Relaxed crystal structures

Ge3SiO8 (Cmmm), relaxed in r2SCAN:
{"group": "Cmmm", "cell": {"a": 6.144, "b": 6.165, "c": 5.645}, "sites": [["Si", "2a", 0, 0, 0], ["Ge", "2d", 0, 0, 0.5], ["Ge", "4l", 0, 0.5, 0.2459], ["O", "4g", 0.2972, 0, 0], ["O", "4h", 0.3061, 0, 0.5], ["O", "8n", 0, 0.1898, 0.2386]]}

TiGe3O8 (P21/c), relaxed in r2SCAN:
{"group": "P2_1/c", "cell": {"a": 5.315, "b": 4.457, "c": 9.773, "beta": 95.96}, "sites": [["Ti", "2a", 0, 0, 0], ["Ge", "2d", 0.5, 0, 0.5], ["Ge", "4e", 0.7461, 0.0049, 0.2501], ["O", "4e", 0.2325, 0.317, 0.0775], ["O", "4e", 0.9812, 0.3045, 0.3223], ["O", "4e", 0.7227, 0.3027, 0.5783], ["O", "4e", 0.4787, 0.2981, 0.8271]]}

Hf3GeO8 (P-1), relaxed in r2SCAN:
{"group": "P-1", "cell": {"a": 5.02, "b": 5.341, "c": 9.938, "alpha": 90.87, "beta": 92.57, "gamma": 95.37}, "sites": [["Hf", "2i", 0.2354, 0.2878, 0.4913], ["Hf", "2i", 0.2247, 0.293, 0.9817], ["Hf", "2i", 0.2224, 0.805, 0.763], ["Ge", "2i", 0.2611, 0.81, 0.2611], ["O", "2i", 0.0177, 0.0836, 0.6332], ["O", "2i", 0.0654, 0.0276, 0.1243], ["O", "2i", 0.0924, 0.5924, 0.6063], ["O", "2i", 0.0727, 0.5479, 0.1436], ["O", "2i", 0.4183, 0.608, 0.3847], ["O", "2i", 0.4168, 0.6375, 0.9097], ["O", "2i", 0.4479, 0.0994, 0.352], ["O", "2i", 0.4431, 0.1418, 0.8447]]}

Hf3GeO8 (I-42m), relaxed in r2SCAN:
{"group": "I-42m", "cell": {"a": 5, "c": 20.575}, "sites": [["Ge", "4e", 0, 0, 0.1242], ["Hf", "4e", 0, 0, 0.3762], ["Hf", "4c", 0, 0.5, 0], ["Hf", "4d", 0, 0.5, 0.25], ["O", "8i", 0.2121, 0.2121, 0.1705], ["O", "8i", 0.197, 0.197, 0.2967], ["O", "8i", 0.2104, 0.2104, 0.9235], ["O", "8i", 0.2973, 0.2973, 0.0477]]}
